Relaxed structures from a DFT study of a vacancy of Hf in HfZrO4 (Pc); polar orthorhombic phase, Hf and Zr in alternate (001) planes

They can include metastable forms, forms that only their symmetry keeps from distorting, and reference structures, such as a clean host or a free molecule. Many lattices were held, and may come from another functional. Learned potentials proposed many of the starting structures, and made any amorphous part.

A supercell with the defect (23 Hf, 96 O and 24 Zr atoms, charge -3, net moment 1 μB), relaxed in HSE06:
143
Lattice="-5.2731 -10.1022 5.0861 -5.25 5.0511 -10.1482 5.2808 -5.0511 -10.1641" pbc="T T T"
Zr -0.142 -1.22 -17.734
O -1.17 -4.681 -16.613
O -1.4 0.191 -16.471
O -0.661 -2.135 -15.87
Hf 0.173 -3.928 -15.238
Hf -2.422 -1.19 -15.194
O -3.806 -0.139 -13.968
O -3.977 -5.183 -13.915
O -1.112 -4.756 -13.873
O -1.183 0.192 -13.94
O -4.519 -2.806 -13.461
O -4.591 -7.966 -13.363
O 0.752 -2.847 -13.397
O -1.926 -2.158 -13.391
O -1.915 -7.209 -12.979
Zr -2.764 -3.97 -12.783
Zr -2.797 -8.893 -12.661
Zr -5.375 -6.188 -12.733
Zr -0.208 -6.214 -12.709
Zr 2.478 -3.871 -12.695
Zr -0.156 -1.21 -12.683
Zr -2.772 1.199 -12.676
O -4.034 -10.291 -11.392
O -1.388 -9.922 -11.411
O -3.997 -5.259 -11.396
O 1.232 -5.234 -11.42
O 3.847 -4.876 -11.39
O -1.393 -4.839 -11.372
O -4.04 -0.168 -11.413
O -1.428 0.184 -11.388
O -3.326 -2.856 -10.909
O 1.931 -2.863 -10.868
O -5.966 -2.199 -10.91
O -3.361 2.236 -10.89
O -3.332 -7.963 -10.753
O -5.956 -7.242 -10.846
O -0.688 -2.181 -10.835
O -0.625 -7.186 -10.701
Hf -2.416 -6.25 -10.162
Hf -5.018 -3.854 -10.163
Hf 0.183 -3.896 -10.157
Hf -2.447 -11.283 -10.148
Hf -5.083 -8.933 -10.131
Hf 0.214 -8.917 -10.13
Hf 2.803 -6.259 -10.133
Hf -2.453 -1.201 -10.146
Hf -5.081 1.164 -10.133
O -3.821 -10.297 -8.874
O -1.191 -9.91 -8.892
O -3.811 -5.252 -8.89
O 1.438 -5.228 -8.893
O -6.424 -4.871 -8.91
O -1.189 -4.865 -8.87
O 4.036 -4.899 -8.859
O -3.803 -0.153 -8.903
O -6.469 0.144 -8.948
O -1.186 0.183 -8.875
O -1.912 -12.296 -8.361
O 0.735 -7.917 -8.356
O -7.19 -7.225 -8.352
O -4.494 -2.854 -8.409
O -7.178 -2.197 -8.418
O -4.585 -7.955 -8.296
O 3.344 -7.256 -8.335
O -1.949 -7.217 -8.293
O 0.716 -2.875 -8.341
O -1.906 -2.172 -8.335
O -4.554 2.163 -8.338
Zr -7.979 -3.861 -7.664
Zr -0.137 -11.268 -7.619
Zr -2.793 -8.926 -7.604
Zr -0.147 -6.265 -7.615
Zr -5.406 -6.241 -7.609
Zr -2.778 -3.872 -7.616
Zr 2.481 -3.871 -7.61
Zr -0.137 -1.181 -7.613
Zr -2.779 1.171 -7.602
Zr 2.51 -8.999 -7.538
Zr -5.458 -1.187 -7.538
O 1.095 -10.153 -6.463
O -6.679 -4.944 -6.371
O -4.071 -10.28 -6.319
O -1.473 -9.958 -6.345
O -9.309 -5.17 -6.302
O -4.036 -5.234 -6.345
O 1.221 -5.231 -6.339
O -1.395 -4.868 -6.335
O -3.95 -0.241 -6.329
O -1.367 0.197 -6.322
O -5.909 -2.33 -5.977
O -0.684 -12.29 -5.775
O -3.359 -7.912 -5.771
O 1.943 -7.899 -5.777
O -5.992 -7.261 -5.78
O -0.721 -7.257 -5.8
O -3.281 -2.893 -5.767
O 1.925 -2.849 -5.804
O -0.691 -2.185 -5.793
O -3.344 2.193 -5.808
O -8.584 -3.18 -5.723
Hf -2.471 -11.276 -5.07
Hf 0.207 -8.966 -5.072
Hf -5.101 -8.927 -5.063
Hf -7.731 -6.203 -5.05
Hf -2.438 -6.231 -5.085
Hf -5.093 -3.85 -5.093
Hf 0.188 -3.876 -5.084
Hf -2.433 -1.176 -5.076
Hf 0.101 -13.983 -4.999
O -3.85 -10.294 -3.803
O -1.271 -9.891 -3.836
O -9.146 -5.282 -3.79
O -3.833 -5.255 -3.816
O -1.194 -4.866 -3.835
O -6.484 -4.848 -3.821
O -3.802 -0.168 -3.826
O -1.168 0.175 -3.796
O -1.924 -12.288 -3.283
O -4.573 -7.927 -3.252
O -7.195 -7.225 -3.262
O -1.938 -7.212 -3.269
O -4.565 -2.859 -3.305
O 0.696 -2.854 -3.274
O -1.917 -2.168 -3.251
Zr -0.14 -6.236 -2.553
Zr -2.807 -3.867 -2.566
Zr -2.79 -8.911 -2.542
Zr -5.433 -6.216 -2.535
Zr -0.156 -1.181 -2.514
O -4.023 -10.284 -1.252
O -1.388 -9.916 -1.285
O -4.041 -5.229 -1.28
O -1.412 -4.847 -1.297
O -3.349 -7.912 -0.719
O -5.976 -7.242 -0.707
O -3.335 -2.872 -0.741
O -0.713 -2.18 -0.698
Hf -2.421 -11.279 -0.016
Hf -5.068 -8.916 0.02
Hf -2.442 -6.204 -0.036
O -3.828 -5.254 1.229
O -3.804 -10.282 1.268
O -4.54 -7.924 1.823
